Relaxed point defects in KNaTa2O6 (Fm-3m)

Each is one defect in a periodic cell, named by the atoms that it adds and removes. Nearby atoms may have rearranged, and its site needn't be the most stable one. Unless it was free, the lattice is the bulk crystal's, which may come from another functional.

K in place of one O atom (K7Na6O35Ta12, charge +3), loosely relaxed in r2SCAN:
60
Lattice="7.9358 -3.9679 3.9679 7.9358 3.9679 -3.9679 3.9679 7.9358 3.9679" pbc="T T T"
O 9.815 4.094 -1.978
Ta 10.138 6.033 -2.014
K 7.929 4.502 -0.051
O 9.897 6.108 -0.072
O 5.889 2.005 -0.015
O 9.989 1.986 -0.021
O 14.012 2.051 0.016
Na 7.94 2.198 -0.031
K 11.883 4.026 -0.028
Na 11.95 8.06 0.176
O 7.933 -1.917 1.936
O 4.004 2.092 1.939
O 11.866 2.103 1.939
Ta 13.667 2.063 1.948
O 6.02 4.023 1.924
O 9.841 4.016 1.899
O 14.1 3.978 1.887
O 17.664 3.992 1.899
O 11.914 5.927 1.946
O 15.871 6.084 1.943
O 11.904 9.933 1.881
Ta 9.876 9.962 1.93
Ta 13.938 9.956 1.924
O 3.979 -1.907 1.979
Ta 5.966 -1.949 1.993
Ta 9.9 -1.945 2.001
O 11.891 -1.913 1.999
O 5.93 0.056 1.966
O 9.948 0.058 1.968
O 13.994 0.128 1.989
Ta 5.985 2.026 2.03
O 7.939 1.951 2.043
Ta 9.887 2.023 2.028
O 3.959 5.934 1.985
Ta 5.938 6.016 1.99
Ta 9.928 6 1.993
Ta 13.91 5.977 1.984
O 7.938 6.09 1.991
O 9.947 7.999 1.973
O 13.873 7.985 1.954
Na 7.922 0.085 3.909
O 5.918 2.052 3.946
O 9.976 2.071 3.946
O 13.895 2.142 3.9
O 5.977 6.02 3.945
O 9.922 5.988 3.946
O 13.906 5.982 3.948
O 17.808 6.01 3.946
K 11.915 7.719 3.933
Na 8.123 7.911 3.859
Na 15.68 7.909 3.855
O 9.772 -1.902 3.992
K 11.923 0.061 3.952
K 7.945 4.038 3.957
K 15.862 4.073 3.992
Na 11.849 4.048 4.152
Ta 9.897 2.03 5.949
O 9.954 4.02 5.931
O 13.841 4.031 5.947
K 11.897 3.981 7.903

K in place of one O atom (K7Na6O35Ta12, charge +2, atomic moments summing to 0.5 μB), loosely relaxed in r2SCAN:
60
Lattice="7.9358 -3.9679 3.9679 7.9358 3.9679 -3.9679 3.9679 7.9358 3.9679" pbc="T T T"
O 11.916 1.997 -1.966
O 9.893 4.056 -1.98
Ta 10.021 6.045 -2.04
K 7.937 4.561 -0.101
O 5.865 1.989 -0.001
O 9.967 1.968 -0.019
O 13.993 2.058 -0.004
Na 7.919 2.269 -0.001
K 11.879 4.024 -0.024
O 9.934 6.116 -0.028
Na 11.926 8.021 0.116
O 11.901 2.078 1.907
Ta 13.768 2.062 1.942
O 6.044 4.017 1.914
O 9.835 4.014 1.896
O 14.027 4.01 1.908
O 13.852 7.983 1.938
O 11.901 9.946 1.906
Ta 9.87 9.96 1.922
Ta 13.933 9.968 1.93
Ta 5.962 -1.942 1.976
O 7.94 -1.89 1.958
Ta 9.908 -1.946 1.966
O 11.892 -1.946 1.987
O 5.887 0.052 1.958
O 9.963 0.053 1.991
O 13.94 0.089 1.987
Ta 5.933 2.026 2.019
Ta 9.915 2.014 2.028
O 3.963 5.901 2.036
O 11.914 5.925 1.983
Ta 5.937 6.016 1.983
Ta 9.938 6 1.96
Ta 13.911 5.994 1.965
O 7.931 6.1 2
O 15.88 6.09 1.96
O 9.952 7.998 1.985
O 7.938 1.924 2.061
O 3.967 2.143 2.054
Na 8.094 7.892 3.841
Na 7.88 0.039 3.924
O 10.017 2.102 3.949
O 13.84 2.133 3.922
K 7.948 4.032 3.945
O 5.984 6.02 3.947
O 17.817 5.997 3.946
K 11.91 7.752 3.932
Na 15.722 7.969 3.869
K 7.936 -3.928 3.963
O 9.867 -1.936 3.973
K 11.925 0.057 3.952
O 5.945 2.042 3.957
K 15.86 4.048 3.952
O 9.921 5.986 3.953
O 13.915 6.008 3.954
Na 11.86 4.048 4.083
O 9.757 0.049 5.839
Ta 9.914 2.04 5.945
O 9.985 4.018 5.934
O 13.817 4.028 5.931

Na in place of one O atom (K6Na7O35Ta12, charge +1), loosely relaxed in r2SCAN:
60
Lattice="7.9358 -3.9679 3.9679 7.9358 3.9679 -3.9679 3.9679 7.9358 3.9679" pbc="T T T"
Ta 9.98 6.028 -2.077
Ta 9.94 2.016 -1.995
O 11.908 1.996 -1.96
O 6.115 4.029 -1.863
O 9.832 4.012 -1.94
Na 7.955 5.128 -0.092
O 5.915 1.939 -0.004
O 9.891 1.938 -0.02
O 13.985 1.995 -0.002
Na 7.905 2.933 -0.007
K 11.875 4.001 -0.024
O 9.936 6.09 -0.006
Na 11.91 7.99 0.099
O 11.902 2.025 1.829
O 6.049 3.991 1.879
O 9.814 3.991 1.859
O 13.965 3.99 1.943
Ta 13.905 5.971 1.94
O 13.877 7.957 1.944
O 11.897 9.885 1.947
Ta 5.959 -1.953 1.982
O 11.902 -1.917 1.984
O 5.929 0.02 1.994
O 9.929 0.029 2.021
O 7.933 1.929 2.001
Ta 5.933 2 1.986
Ta 9.893 1.986 2.007
Ta 13.801 2.01 1.965
O 3.972 5.894 2.02
O 11.913 5.919 1.998
Ta 5.938 5.99 2.005
O 7.924 6.046 1.961
Ta 9.949 5.968 1.95
O 15.891 6.028 1.952
O 9.915 7.974 1.984
Ta 9.899 9.922 1.951
O 3.967 2.039 2.111
Na 8.056 7.845 3.827
Na 15.731 7.954 3.833
Na 7.863 0.025 3.946
O 10.018 2.101 3.941
O 13.866 2.099 3.929
K 7.944 4.01 3.94
K 15.871 4.081 3.944
K 11.898 7.883 3.94
K 7.937 -3.949 3.972
O 9.861 -1.976 3.96
K 11.924 0.029 3.955
O 5.97 2.026 3.959
Na 11.882 4.075 4.024
O 5.975 5.988 3.951
O 9.902 5.971 3.952
O 13.926 6.011 3.952
O 17.835 6.003 3.955
O 9.813 0.032 5.836
Ta 9.916 2.038 5.939
O 9.962 3.995 5.936
O 13.859 4.005 5.936
O 11.912 5.995 5.895
Ta 13.875 5.976 5.902

Na in place of one Ta atom (K6Na7O36Ta11, charge -4), loosely relaxed in r2SCAN:
60
Lattice="7.9358 -3.9679 3.9679 7.9358 3.9679 -3.9679 3.9679 7.9358 3.9679" pbc="T T T"
K 7.974 4.022 -3.924
Ta 5.951 1.984 -1.976
Ta 9.903 2 -1.996
O 9.904 3.827 -1.984
Na 9.918 5.954 -1.986
Na 8.213 4.259 -0.285
Na 11.619 7.648 -0.278
K 11.847 4.016 -0.05
K 7.976 7.891 -0.055
K 7.935 0 0.001
O 5.993 1.992 -0.014
O 9.912 1.951 0.001
O 13.823 1.978 -0.008
K 3.915 3.916 0.05
O 9.919 5.952 0.14
Na 3.674 0.28 0.29
Ta 9.921 -1.992 1.997
O 5.996 -0.009 1.988
O 9.929 -0.001 1.95
O 13.834 -0.009 1.998
O 4.113 1.969 1.975
Ta 5.94 1.981 1.986
O 7.974 1.98 1.996
Ta 9.907 1.986 1.982
O 11.857 1.977 1.972
Ta 13.892 1.987 1.981
O 15.718 2.004 1.973
O 5.976 3.98 1.98
O 9.925 3.965 2.022
O 13.809 3.975 1.992
Ta 5.95 5.944 1.984
O 7.916 5.957 2.004
Ta 9.904 5.963 1.966
O 11.9 5.958 2.04
Ta 13.877 5.961 1.981
O 15.868 5.984 1.987
O 13.883 7.897 1.988
O 9.909 7.953 2.008
O 11.884 9.88 1.958
O 15.868 9.874 1.986
O 9.932 -2.006 3.823
O 5.952 5.929 3.949
O 13.92 5.948 3.926
O 5.979 1.984 3.975
O 9.941 2.018 3.968
O 13.819 1.972 3.977
K 7.934 3.967 3.969
Na 11.895 3.968 3.982
O 9.902 5.951 4.005
O 17.85 6.027 3.983
Na 15.865 7.926 3.969
Na 8.221 -0.286 4.247
O 13.896 3.952 5.88
O 11.901 5.931 5.901
O 15.886 5.939 5.899
Ta 9.909 5.955 5.941
O 9.946 0.145 5.977
Ta 9.92 1.968 5.96
O 11.918 2.048 5.97
O 9.938 4.008 5.957

Ta in place of one O atom (K6Na6O35Ta13, charge +3), loosely relaxed in r2SCAN:
60
Lattice="7.9358 -3.9679 3.9679 7.9358 3.9679 -3.9679 3.9679 7.9358 3.9679" pbc="T T T"
Ta 10.013 6.135 -2.092
Ta 9.943 2.048 -2.009
O 9.355 3.985 -1.607
O 6.594 4.059 -1.615
Ta 7.907 5.176 -0.588
O 5.916 1.908 0.016
O 9.977 1.876 0.026
O 13.938 1.916 -0.017
Na 7.953 2.67 -0.016
K 4.026 3.999 -0.001
K 11.853 4.005 -0.005
O 9.856 6.004 -0.045
O 13.852 5.987 0.005
Na 11.961 8 0.072
O 7.932 5.702 1.584
Ta 5.965 -1.9 1.94
Ta 13.795 2.158 1.869
O 13.865 4.018 1.935
O 15.867 5.944 1.927
O 11.882 6.068 1.937
O 9.75 7.955 1.95
O 11.904 9.682 1.893
O 3.948 -1.768 1.987
O 11.921 -1.768 1.97
O 3.956 1.751 1.971
O 11.919 1.775 2.011
Ta 5.927 2.015 2.011
O 7.934 2.046 2.033
Ta 9.94 1.951 2.015
O 2.036 4.028 1.998
O 10.076 3.961 2.037
Ta 9.942 5.909 1.966
Ta 5.925 5.99 1.977
Ta 13.908 6.077 1.955
O 6.126 7.96 1.988
O 13.983 8.005 1.953
Ta 9.918 9.855 1.955
O 6.107 0.008 2.085
O 9.778 -0.014 2.082
O 5.793 3.983 2.058
Na 7.943 0.266 3.85
O 13.906 2.059 3.949
K 7.931 4.02 3.905
O 13.906 6.013 3.94
O 9.775 6.057 3.91
Na 8.052 7.985 3.903
Na 15.773 7.99 3.901
O 9.788 -2.004 3.972
O 9.941 2.001 3.986
Na 11.87 4.016 4.032
K 15.866 4.202 3.951
O 6.071 6.11 3.959
O 17.815 6.117 3.979
K 11.897 7.851 3.963
O 11.894 5.82 5.803
Ta 9.905 2.123 5.935
O 11.916 2.115 5.936
O 9.817 4.034 5.892
Ta 13.88 5.975 5.908
K 11.908 3.979 7.896

Ta in place of one O atom (K6Na6O35Ta13, charge +5), loosely relaxed in r2SCAN:
60
Lattice="7.9358 -3.9679 3.9679 7.9358 3.9679 -3.9679 3.9679 7.9358 3.9679" pbc="T T T"
Ta 10.053 6.118 -2.11
O 6.589 4.218 -1.616
O 9.3 4.172 -1.591
Ta 7.942 5.114 -0.389
Na 7.936 2.586 -0.055
O 5.892 1.942 -0.006
O 9.973 1.909 -0.002
O 13.962 1.935 0.001
K 4.028 4.016 -0.013
K 11.847 4.006 -0.026
O 9.722 6.046 -0.043
O 6.164 6.062 -0.049
Na 11.969 7.976 0.082
O 7.933 5.695 1.644
O 11.926 -1.735 1.914
Ta 13.736 2.103 1.862
O 13.877 3.99 1.936
Ta 13.921 5.984 1.943
O 15.87 5.958 1.918
O 11.878 6.089 1.865
O 13.988 7.983 1.936
O 11.9 9.729 1.886
Ta 5.955 -1.906 1.958
O 3.942 -1.765 1.958
O 6.059 0.022 2.047
O 3.939 1.818 1.962
O 11.92 1.824 1.974
Ta 5.948 2.032 2.014
O 7.93 2.047 2.006
Ta 9.899 1.952 2.048
O 5.817 3.995 2.027
O 10.051 3.966 1.989
Ta 9.982 5.897 2.019
O 9.728 7.948 1.972
O 6.122 7.976 1.987
Ta 9.894 9.802 1.957
Ta 13.914 9.864 1.996
O 9.806 0.007 2.05
Ta 5.914 6.017 2.053
Na 7.94 0.188 3.823
K 7.939 4.01 3.921
K 15.87 4.209 3.939
O 9.82 6.027 3.918
O 13.874 6 3.92
Na 8.065 7.941 3.949
Na 15.737 7.89 3.92
K 7.938 -3.957 3.957
O 9.808 -2 3.973
O 5.922 2.016 3.954
O 9.941 2.014 3.966
O 6.042 6.105 3.965
O 17.856 6.081 3.962
K 11.9 7.829 3.96
Na 11.862 3.999 4.129
O 11.895 5.869 5.835
O 9.96 0.05 5.949
O 11.939 2.133 5.851
O 9.836 4.031 5.907
Ta 13.878 5.974 5.896
Ta 9.91 2.116 5.955

Ta in place of one O atom (K6Na6O35Ta13, charge +7), loosely relaxed in r2SCAN:
60
Lattice="7.9358 -3.9679 3.9679 7.9358 3.9679 -3.9679 3.9679 7.9358 3.9679" pbc="T T T"
K 7.934 3.996 -3.921
Ta 9.98 6.238 -2.08
O 8.069 2.147 -2.02
O 8.119 5.434 -1.62
K 11.832 3.953 -0.071
O 10.038 1.826 -0.038
O 5.932 1.89 -0.024
O 13.928 1.982 0.003
Na 7.983 2.551 0.047
K 4.051 3.974 -0.027
O 6.222 6.001 -0.019
O 9.842 6.015 -0.004
O 9.981 9.908 -0.044
O 2.046 1.767 0.07
Na 11.857 8.027 0.055
Ta 8.012 5.128 0.383
O 9.354 4.026 1.443
O 6.547 4.092 1.536
O 8.014 6.313 1.847
O 13.785 -0.002 1.946
Ta 13.806 1.964 1.915
O 14.246 3.9 1.855
Ta 13.994 5.792 1.924
O 13.702 7.805 1.875
O 10.254 7.927 1.921
Ta 9.89 9.958 1.941
Ta 5.939 -1.957 2.007
O 7.959 -1.83 2.046
O 5.841 0.034 1.958
Ta 5.964 1.921 1.981
Ta 9.922 1.895 2.032
O 11.974 5.593 2.037
O 3.979 5.699 2.011
O 15.906 6.153 2.001
Ta 13.917 9.597 1.983
O 7.971 9.792 2.001
O 10.081 0.002 2.055
O 7.965 1.747 2.066
O 3.959 2.206 2.094
O 11.955 2.206 2.051
Ta 5.805 6.035 2.085
Ta 10.171 6.069 2.076
Na 7.87 0.029 3.808
Na 8.049 7.991 3.835
O 5.973 2.029 3.936
O 10.026 2.202 3.918
K 7.975 3.989 3.881
K 15.921 4.197 3.924
O 9.946 5.909 3.941
Na 11.916 4.023 4.041
O 6.04 5.969 3.951
O 13.917 5.951 3.962
K 11.968 7.805 4.011
Na 15.828 7.848 4.045
O 9.657 0.077 5.693
Ta 9.9 2.139 5.935
O 13.697 3.949 5.864
O 10.08 4.023 5.936
Ta 13.865 5.93 5.906
O 7.936 5.962 5.914

Ta in place of one O atom (K6Na6O35Ta13, charge +4, atomic moments summing to 0.8 μB), loosely relaxed in r2SCAN:
60
Lattice="7.9358 -3.9679 3.9679 7.9358 3.9679 -3.9679 3.9679 7.9358 3.9679" pbc="T T T"
Ta 10.03 6.126 -2.099
Ta 9.947 2.026 -1.993
O 9.349 4.02 -1.603
O 6.603 4.123 -1.613
Ta 7.931 5.147 -0.51
O 5.905 1.919 0.01
O 9.973 1.883 0.025
O 13.954 1.93 -0.004
Na 7.942 2.624 -0.033
K 4.036 4.01 -0.01
K 11.847 4.013 -0.013
O 9.802 6.004 -0.049
O 13.846 5.982 -0.002
Na 11.966 8.007 0.074
O 7.934 5.689 1.592
Ta 5.967 -1.898 1.947
Ta 13.764 2.138 1.869
O 13.85 4.005 1.944
O 15.869 5.933 1.911
O 11.875 6.075 1.913
Ta 13.91 6.057 1.949
O 11.9 9.691 1.891
O 3.946 -1.772 1.986
O 11.92 -1.76 1.956
O 3.943 1.775 1.955
O 11.925 1.794 1.986
Ta 5.934 2.028 2.01
O 7.932 2.048 2.027
Ta 9.915 1.956 2.024
O 2.051 4.019 1.997
O 10.072 3.961 2.033
Ta 9.954 5.906 1.989
Ta 5.921 6.005 2.006
O 6.128 7.965 1.993
O 9.738 7.952 1.953
O 13.986 7.998 1.953
Ta 9.913 9.837 1.953
O 6.088 0.014 2.075
O 9.787 -0.006 2.078
O 5.8 3.984 2.053
Na 7.938 0.232 3.842
O 13.988 2.061 3.937
K 7.931 4.021 3.914
K 15.865 4.2 3.944
O 13.898 6.008 3.935
O 9.783 6.05 3.914
Na 8.053 7.985 3.909
Na 15.761 7.971 3.902
O 9.784 -1.999 3.975
O 9.949 2.003 3.979
Na 11.871 4.021 4.045
O 6.063 6.104 3.963
O 17.828 6.103 3.973
K 11.899 7.842 3.962
O 11.892 5.833 5.81
Ta 9.903 2.124 5.939
O 11.93 2.124 5.902
O 9.817 4.032 5.905
Ta 13.885 5.979 5.902
K 11.905 3.982 7.907

Ta in place of one O atom (K6Na6O35Ta13, charge +6, atomic moments summing to 0.8 μB), loosely relaxed in r2SCAN:
60
Lattice="7.9358 -3.9679 3.9679 7.9358 3.9679 -3.9679 3.9679 7.9358 3.9679" pbc="T T T"
K 7.932 3.989 -3.929
Ta 9.977 6.243 -2.083
O 8.049 2.133 -2.018
O 8.107 5.48 -1.63
K 11.852 3.952 -0.065
O 10.031 1.84 -0.042
O 5.934 1.892 -0.034
O 13.958 2.006 0.009
Na 7.983 2.577 0.044
K 4.057 3.978 -0.035
O 6.195 5.998 -0.003
O 9.897 6.012 -0.042
O 9.973 9.899 -0.047
O 2.039 1.762 0.064
Na 11.854 8.023 0.056
Ta 8.059 5.099 0.423
O 9.394 3.977 1.512
O 6.549 4.052 1.565
O 5.838 0.039 1.946
O 13.776 -0.011 1.92
Ta 13.834 1.944 1.927
O 14.229 3.905 1.868
Ta 13.966 5.789 1.927
O 7.977 6.332 1.935
O 13.708 7.812 1.876
O 10.226 7.928 1.908
Ta 9.904 9.934 1.937
Ta 5.956 -1.943 1.996
O 7.958 -1.817 2.044
O 10.078 0.002 2.049
Ta 5.976 1.943 1.979
Ta 9.937 1.908 2.025
O 11.963 2.182 2.045
O 11.959 5.614 2.036
O 3.978 5.707 2.011
O 15.898 6.145 2.001
Ta 13.922 9.601 1.972
O 7.962 9.782 2.001
O 7.968 1.734 2.06
O 3.966 2.204 2.066
Ta 10.108 6.048 2.054
Ta 5.819 6.055 2.064
Na 7.863 0.029 3.799
Na 8.072 7.999 3.823
O 5.968 2.034 3.932
O 10.026 2.207 3.92
K 7.975 3.985 3.905
K 15.915 4.182 3.922
Na 11.915 4.027 4.023
O 9.964 5.904 3.955
O 6.019 5.972 3.959
O 13.919 5.955 3.961
K 11.956 7.8 3.989
Na 15.846 7.833 4.035
O 9.658 0.082 5.686
Ta 9.9 2.141 5.929
O 13.666 3.968 5.867
Ta 13.875 5.937 5.907
O 7.931 5.956 5.926
O 10.073 4.025 5.951

Ta in place of one K atom (K5Na6O36Ta13, charge +4), loosely relaxed in r2SCAN:
60
Lattice="7.9358 -3.9679 3.9679 7.9358 3.9679 -3.9679 3.9679 7.9358 3.9679" pbc="T T T"
O 7.965 2.557 -2.27
O 10.198 3.954 -2.293
O 7.966 5.342 -2.309
Ta 5.926 2.019 -2.014
Ta 9.989 6.119 -1.894
O 1.866 1.796 0.026
O 6.057 2.039 -0.038
O 13.795 1.972 -0.031
O 9.766 2.06 -0.022
Na 7.969 3.908 -0.016
K 11.863 3.967 -0.037
O 9.74 5.88 -0.035
Na 12.02 7.999 0.024
Ta 0.905 -0.021 0.341
Ta 9.923 -1.903 1.919
O 5.761 0.023 1.9
O 10.046 -0.015 1.937
O 13.57 -0.007 1.922
Ta 13.83 1.909 1.902
O 14.127 3.897 1.88
O 17.589 3.969 1.893
Ta 13.915 5.821 1.933
Ta 5.966 5.884 1.903
O 13.657 7.9 1.946
O 10.124 7.974 1.904
Ta 6.017 -1.971 1.996
O 7.924 1.841 2.047
Ta 5.998 1.949 1.969
Ta 9.907 2.053 2.045
O 11.894 2.129 1.993
O 3.937 2.18 2.027
O 6.064 3.996 1.999
O 9.765 3.985 1.964
O 3.927 5.759 2.008
O 11.879 5.792 1.985
Ta 9.94 5.977 2.021
O 15.84 9.722 2.032
O 7.909 -1.763 2.079
O 15.824 6.14 2.057
O 7.878 6.187 2.093
O 7.904 9.723 2.06
Ta 13.974 9.729 2.096
Na 7.937 0.047 3.938
O 13.949 2.035 3.948
O 17.797 5.979 3.949
Na 8.186 7.913 3.94
Na 16.055 7.887 3.925
K 11.88 0.005 3.96
O 5.942 1.959 3.958
O 9.893 1.997 3.962
K 7.927 3.974 3.97
Na 11.851 4.005 3.966
K 15.874 3.993 3.982
O 13.789 5.753 4.008
O 9.902 5.978 3.962
O 5.779 6.085 4.008
K 11.899 7.91 3.983
O 10.104 3.992 5.908
Ta 9.95 2.065 5.976
O 13.398 3.954 6.332

Ta in place of one Na atom (K6Na5O36Ta13, charge +4), loosely relaxed in r2SCAN:
60
Lattice="7.9358 -3.9679 3.9679 7.9358 3.9679 -3.9679 3.9679 7.9358 3.9679" pbc="T T T"
Ta 9.82 5.79 -2.079
O 10.172 3.969 -2.009
Ta 5.924 2.052 -1.917
O 7.975 2.183 -1.899
O 7.955 5.742 -1.876
O 9.758 7.943 -1.802
Ta 11.033 7.953 -0.363
Na 11.796 0.081 -0.017
O 5.884 1.912 0.006
O 2.054 2.014 0.022
O 9.957 1.957 -0.009
O 13.936 2.016 0.008
Na 7.927 3.882 0.026
K 11.901 3.972 0.009
O 10.045 6.158 -0.035
O 10.057 9.743 -0.042
O 10.403 7.947 1.574
O 10.074 -0.015 1.926
O 13.744 -0.031 1.887
Ta 9.933 1.911 1.908
O 6.26 3.975 1.857
O 9.788 3.991 1.89
O 14.045 3.951 1.948
O 13.74 7.919 1.901
Ta 13.868 9.848 1.945
Ta 5.927 -1.876 2.025
O 7.95 -1.808 2.037
O 5.757 0.058 1.961
O 7.951 1.85 2.014
Ta 6.011 2.047 2.029
Ta 13.834 2.014 1.985
O 11.906 2.107 1.998
O 11.932 5.757 2.037
Ta 5.999 5.929 1.984
Ta 9.924 5.87 2.039
Ta 13.846 5.942 1.961
O 7.97 6.146 1.973
O 7.971 9.701 1.995
O 15.913 6.147 2.076
O 15.912 9.743 2.059
O 3.974 5.411 2.343
O 3.98 2.549 2.368
Na 7.827 0.026 3.882
Na 12.01 4.029 3.909
O 9.901 6.075 3.934
K 11.898 7.939 3.941
K 11.895 -0.008 3.957
O 6.079 1.939 3.982
O 9.972 1.939 3.973
O 13.782 1.998 3.983
K 7.951 3.997 3.956
K 15.734 3.963 3.974
O 6.063 6.011 3.971
O 13.895 5.953 3.96
Na 7.886 7.804 3.952
K 19.815 7.915 3.951
Ta 9.833 2.174 5.837
O 13.674 3.938 5.905
O 10.16 4.003 5.858
Ta 13.857 5.923 5.895

Ta in place of one Na atom (K6Na5O36Ta13, charge +3, atomic moments summing to 0.8 μB), loosely relaxed in r2SCAN:
60
Lattice="7.9358 -3.9679 3.9679 7.9358 3.9679 -3.9679 3.9679 7.9358 3.9679" pbc="T T T"
Ta 9.855 5.839 -2.083
O 10.156 3.977 -2.003
Ta 5.926 2.046 -1.922
O 7.974 2.183 -1.9
O 7.961 5.77 -1.875
Ta 11.068 7.957 -0.272
Na 11.797 0.065 -0.018
O 5.887 1.913 0.005
O 2.05 1.979 -0.001
O 9.948 1.971 -0.008
O 13.941 2.014 0.008
Na 7.916 3.898 0.019
K 11.901 3.975 0.009
O 10.059 6.147 -0.017
O 10.053 9.757 -0.02
O 10.373 7.944 1.672
O 10.069 -0.015 1.924
O 13.75 -0.027 1.896
Ta 9.918 1.922 1.914
O 6.24 3.971 1.852
O 9.783 3.992 1.889
O 13.767 7.927 1.936
Ta 13.872 9.87 1.946
Ta 5.932 -1.899 2.02
O 7.95 -1.818 2.03
O 5.769 0.045 1.962
O 7.944 1.85 2.02
Ta 5.964 2.045 2.028
Ta 13.85 2.021 1.989
O 11.907 2.102 1.991
O 14.038 3.955 1.951
Ta 5.958 5.922 1.989
Ta 9.906 5.882 2.037
Ta 13.85 5.956 1.961
O 7.96 6.14 1.982
O 7.967 9.708 1.997
O 17.769 3.97 2.066
O 11.932 5.757 2.054
O 15.914 6.118 2.067
O 15.908 9.747 2.069
O 3.96 2.439 2.285
O 3.962 5.494 2.293
Na 7.827 0.029 3.872
Na 12.001 4.023 3.901
K 15.789 3.963 3.949
O 9.895 6.056 3.944
Na 7.876 7.821 3.948
K 11.888 -0.002 3.955
O 6.066 1.935 3.983
O 9.971 1.972 3.959
O 13.791 1.996 3.98
K 7.936 3.989 3.958
O 6.069 6.025 3.973
O 13.906 5.952 3.96
K 11.897 7.942 3.951
K 19.823 7.923 3.958
Ta 9.856 2.118 5.845
O 13.674 3.937 5.887
O 10.145 3.988 5.871
Ta 13.864 5.92 5.893

One O vacancy (K13Na13O77Ta26, charge +2), loosely relaxed in r2SCAN:
129
Lattice="11.9037 0 -3.9679 3.9679 -11.9037 0 0 3.9679 -11.9037" pbc="T T T"
O 9.895 -7.927 -13.877
O 14.035 -7.882 -13.868
Ta 9.769 -5.956 -13.878
O 11.856 -5.954 -13.883
Ta 13.668 -5.954 -13.888
O 9.893 -3.979 -13.891
O 14.025 -4.023 -13.908
Ta 9.916 -1.99 -13.891
O 11.913 -2.041 -13.887
O 9.924 0.003 -13.891
O 11.907 1.946 -13.902
O 7.954 2.049 -13.904
Ta 9.933 1.982 -13.888
Na 8.014 -8.092 -11.995
O 14.065 -5.976 -11.966
Na 3.943 -3.885 -11.979
K 11.906 -7.965 -11.904
O 9.921 -5.953 -11.905
K 7.932 -3.941 -11.905
O 5.948 -1.992 -11.906
O 9.917 -1.985 -11.907
K 3.972 0.004 -11.908
Na 7.939 0 -11.909
K 11.899 -0.007 -11.901
O 1.997 1.994 -11.898
O 5.954 1.982 -11.903
O 9.923 1.988 -11.903
O 5.768 -5.926 -11.841
Na 11.82 -3.819 -11.806
O 11.964 -5.936 -10.016
O 5.818 -7.885 -9.906
O 9.945 -7.927 -9.919
O 13.899 -7.931 -9.935
Ta 6.171 -5.953 -9.92
O 7.983 -5.953 -9.928
Ta 10.068 -5.951 -9.931
Ta 13.975 -5.948 -9.924
O 5.81 -4.023 -9.935
O 9.943 -3.979 -9.932
O 13.89 -3.975 -9.938
O 7.917 -2.05 -9.906
Ta 1.991 -1.987 -9.918
Ta 5.938 -1.985 -9.921
Ta 9.909 -1.982 -9.913
O 11.894 -1.99 -9.924
O 3.964 -1.949 -9.907
O 1.984 -0.002 -9.919
O 5.947 -0.006 -9.919
O 9.892 -0.004 -9.918
Ta 1.975 1.984 -9.923
O 3.958 2.037 -9.922
Ta 5.955 1.986 -9.919
O 7.93 1.986 -9.918
Ta 9.911 1.986 -9.919
O 11.895 1.974 -9.894
O 5.802 -5.98 -7.996
O 9.982 -5.964 -7.964
O 13.878 -5.959 -7.955
O 13.843 -9.907 -7.918
Na 3.981 -8.029 -7.862
K 7.96 -7.955 -7.93
Na 11.919 -7.952 -7.916
K 11.924 -3.956 -7.935
K 3.973 -3.936 -7.917
O 1.968 -2.001 -7.943
O 5.955 -1.996 -7.942
O 9.911 -1.985 -7.934
Na 3.958 0.001 -7.929
K 7.924 -0.005 -7.93
Na 11.887 -0.015 -7.943
O 1.973 1.993 -7.936
O 5.962 1.979 -7.923
Na 8.037 -3.834 -7.822
O 7.941 -5.937 -6.053
Ta 5.944 -9.924 -5.953
O 5.955 -7.936 -5.963
O 9.918 -7.937 -5.952
Ta 5.986 -5.952 -5.959
Ta 13.893 -5.95 -5.952
Ta 9.941 -5.95 -5.963
O 11.91 -5.949 -5.956
O 5.966 -3.975 -5.974
O 9.918 -3.966 -5.965
Ta 1.979 -1.985 -5.953
O 3.964 -1.988 -5.955
Ta 5.945 -1.991 -5.963
O 7.935 -1.985 -5.952
O 11.906 -1.981 -5.951
O 1.981 -0.002 -5.959
O 7.927 -9.925 -5.949
Ta 9.897 -9.924 -5.942
O 11.896 -9.936 -5.853
Ta 13.851 -9.922 -5.946
O 13.885 -7.939 -5.939
O 3.997 -5.934 -5.909
Ta 9.925 -1.979 -5.943
O 5.952 -0.003 -5.939
O 9.905 0.005 -5.935
Na 7.824 -0.13 -4.085
K 3.967 -7.937 -3.968
Na 7.912 -7.919 -3.987
K 11.878 -7.919 -3.976
O 5.995 -5.965 -3.988
O 9.908 -5.949 -3.983
Na 3.976 -3.951 -3.96
K 7.946 -3.965 -3.976
Na 11.908 -3.967 -3.974
O 1.983 -1.984 -3.968
O 5.958 -1.986 -3.971
O 9.916 -1.971 -3.963
K 3.946 -0.014 -3.97
K 11.897 -0.035 -3.988
O 5.959 -9.917 -3.95
O 9.855 -9.911 -3.941
O 14.034 -9.897 -3.91
O 3.937 -9.94 -2.028
Ta 5.863 -9.926 -1.981
O 5.94 -7.943 -1.972
Ta 5.959 -5.956 -1.986
O 7.941 -5.957 -1.988
O 3.975 -5.944 -2.011
O 1.986 -3.968 -1.981
O 5.981 -3.966 -1.986
Ta 1.987 -1.985 -1.984
O 3.976 -1.982 -1.981
Ta 5.961 -1.988 -1.993
O 1.982 0.005 -1.962
O 7.873 -9.939 -1.886
O 1.994 -5.962 -0.001
